Relaxed structures: Sc6MoAs2

Films of Sc6MoAs2 with (10-10) faces were cut to different thicknesses. Each has the bulk's composition, and bare surfaces. Indices refer to the conventional cell of the ordered crystal (P-62m). The in-plane lattice was held at the bulk's, and all atoms relaxed.

Sc6MoAs2 (P-62m), relaxed in r2SCAN+SOC:
{"group": "P-62m", "cell": {"a": 7.309, "c": 4.017}, "sites": [["As", "2d", "1/3", "2/3", 0.5], ["Mo", "1a", 0, 0, 0], ["Sc", "3f", 0, 0.5911, 0], ["Sc", "3g", 0, 0.2463, 0.5]]}

The (10-10) surface of Sc6MoAs2 (P-62m), 6.3 Å film, relaxed in r2SCAN:
9
Lattice="7.3095 0 0 0 4.0164 0 0 0 18.1415" pbc="T T F"
Sc 1.878 0 6.727
As 0.063 2.008 7.09
Sc 4.668 2.008 7.444
Mo 3.689 0 9.071
Sc 6.715 0 9.071
Sc 1.962 2.008 9.071
Sc 4.668 2.008 10.697
As 0.063 2.008 11.052
Sc 1.878 0 11.415

The (10-10) surface of Sc6MoAs2 (P-62m), 6.3 Å film, relaxed in PBEsol:
9
Lattice="7.2515 0 0 0 3.9433 0 0 0 18.1415" pbc="T T F"
Sc 1.864 0 6.742
As 0.054 1.972 7.117
Sc 4.627 1.972 7.446
Mo 3.683 0 9.071
Sc 6.655 0 9.071
Sc 1.953 1.972 9.071
Sc 4.627 1.972 10.695
As 0.054 1.972 11.025
Sc 1.864 0 11.399

The (10-10) surface of Sc6MoAs2 (P-62m), 6.3 Å film, relaxed in r2SCAN+SOC:
9
Lattice="7.3095 0 0 0 4.0167 0 0 0 18.1415" pbc="T T F"
Sc 1.878 0 6.726
As 0.063 2.008 7.09
Sc 4.668 2.008 7.444
Mo 3.689 0 9.071
Sc 6.715 0 9.071
Sc 1.962 2.008 9.071
Sc 4.668 2.008 10.697
As 0.063 2.008 11.052
Sc 1.878 0 11.415

The (10-10) surface of Sc6MoAs2 (P-62m), 12.6 Å film, relaxed in r2SCAN:
18
Lattice="7.3095 0 0 0 4.0164 0 0 0 24.4225" pbc="T T F"
Sc 1.807 0 6.731
As 0.02 2.008 7.129
Sc 4.616 2.008 7.356
Mo 3.68 0 8.985
Sc 6.681 0 9.09
Sc 1.911 2.008 9.096
Sc 4.605 2.008 10.558
As 0.044 2.008 11.188
Sc 2.219 0 11.642
Sc 5.874 0 12.78
As 3.698 2.008 13.234
Sc 0.95 2.008 13.864
Sc 3.026 0 15.333
Sc 5.566 2.008 15.326
Mo 0.025 0 15.438
Sc 0.962 2.008 17.067
As 3.675 2.008 17.293
Sc 5.462 0 17.691

The (10-10) surface of Sc6MoAs2 (P-62m), 12.6 Å film, relaxed in PBEsol:
18
Lattice="7.2515 0 0 0 3.9433 0 0 0 24.4225" pbc="T T F"
Sc 1.804 0 6.77
As 0.015 1.972 7.177
Sc 4.575 1.972 7.38
Mo 3.661 0 9.001
Sc 6.625 0 9.114
Sc 1.893 1.972 9.125
Sc 4.569 1.972 10.577
As 0.043 1.972 11.196
Sc 2.194 0 11.653
Sc 5.82 0 12.769
As 3.669 1.972 13.227
Sc 0.943 1.972 13.845
Sc 2.999 0 15.308
Sc 5.519 1.972 15.298
Mo 0.035 0 15.421
Sc 0.949 1.972 17.043
As 3.641 1.972 17.246
Sc 5.43 0 17.653

The (10-10) surface of Sc6MoAs2 (P-62m), 12.6 Å film, relaxed in r2SCAN+SOC:
18
Lattice="7.3095 0 0 0 4.0167 0 0 0 24.4225" pbc="T T F"
Sc 1.807 0 6.732
As 0.02 2.008 7.13
Sc 4.616 2.008 7.358
Mo 3.679 0 8.987
Sc 6.681 0 9.09
Sc 1.91 2.008 9.096
Sc 4.606 2.008 10.559
As 0.044 2.008 11.189
Sc 2.22 0 11.641
Sc 5.875 0 12.781
As 3.699 2.008 13.234
Sc 0.951 2.008 13.864
Sc 3.026 0 15.332
Sc 5.565 2.008 15.326
Mo 0.024 0 15.436
Sc 0.961 2.008 17.064
As 3.674 2.008 17.293
Sc 5.461 0 17.69

The (10-10) surface of Sc6MoAs2 (P-62m), 18.8 Å film, relaxed in r2SCAN:
27
Lattice="7.3095 0 0 0 4.0164 0 0 0 30.7035" pbc="T T F"
Sc 1.782 0 6.707
As 0 2.008 7.103
Sc 4.594 2.008 7.328
Mo 3.656 0 8.955
Sc 6.655 0 9.063
Sc 1.888 2.008 9.078
Sc 4.584 2.008 10.53
As 0.013 2.008 11.153
Sc 2.216 0 11.62
Sc 5.848 0 12.765
As 3.705 2.008 13.229
Sc 0.946 2.008 13.793
Mo 0.043 0 15.352
Sc 3.038 0 15.352
Sc 5.553 2.008 15.352
Sc 0.946 2.008 16.911
As 3.705 2.008 17.475
Sc 5.848 0 17.939
Sc 2.216 0 19.083
As 0.013 2.008 19.55
Sc 4.584 2.008 20.174
Sc 6.655 0 21.641
Sc 1.888 2.008 21.626
Mo 3.656 0 21.748
Sc 4.594 2.008 23.375
As 0 2.008 23.601
Sc 1.782 0 23.996

The (10-10) surface of Sc6MoAs2 (P-62m), 18.8 Å film, relaxed in PBEsol:
27
Lattice="7.2515 0 0 0 3.9433 0 0 0 30.7035" pbc="T T F"
Sc 1.778 0 6.774
As 7.244 1.972 7.179
Sc 4.552 1.972 7.376
Mo 3.636 0 8.997
Sc 6.598 0 9.114
Sc 1.87 1.972 9.135
Sc 4.546 1.972 10.574
As 0.012 1.972 11.188
Sc 2.19 0 11.658
Sc 5.801 0 12.782
As 3.678 1.972 13.248
Sc 0.942 1.972 13.801
Mo 0.046 0 15.352
Sc 3.024 0 15.352
Sc 5.508 1.972 15.352
Sc 0.942 1.972 16.902
As 3.678 1.972 17.455
Sc 5.801 0 17.922
Sc 2.19 0 19.045
As 0.012 1.972 19.515
Sc 4.546 1.972 20.13
Sc 6.598 0 21.589
Sc 1.87 1.972 21.569
Mo 3.636 0 21.706
Sc 4.552 1.972 23.327
As 7.244 1.972 23.524
Sc 1.778 0 23.93

The (10-10) surface of Sc6MoAs2 (P-62m), 18.8 Å film, relaxed in r2SCAN+SOC:
27
Lattice="7.3095 0 0 0 4.0167 0 0 0 30.7035" pbc="T T F"
Sc 1.78 0 6.709
As 7.307 2.008 7.104
Sc 4.592 2.008 7.331
Mo 3.654 0 8.959
Sc 6.655 0 9.064
Sc 1.886 2.008 9.079
Sc 4.585 2.008 10.531
As 0.013 2.008 11.154
Sc 2.217 0 11.62
Sc 5.849 0 12.766
As 3.707 2.008 13.229
Sc 0.948 2.008 13.793
Mo 0.045 0 15.352
Sc 3.039 0 15.352
Sc 5.555 2.008 15.352
Sc 0.948 2.008 16.911
As 3.707 2.008 17.474
Sc 5.849 0 17.938
Sc 2.217 0 19.083
As 0.013 2.008 19.549
Sc 4.585 2.008 20.173
Sc 6.655 0 21.639
Sc 1.886 2.008 21.625
Mo 3.654 0 21.745
Sc 4.592 2.008 23.372
As 7.307 2.008 23.599
Sc 1.78 0 23.994
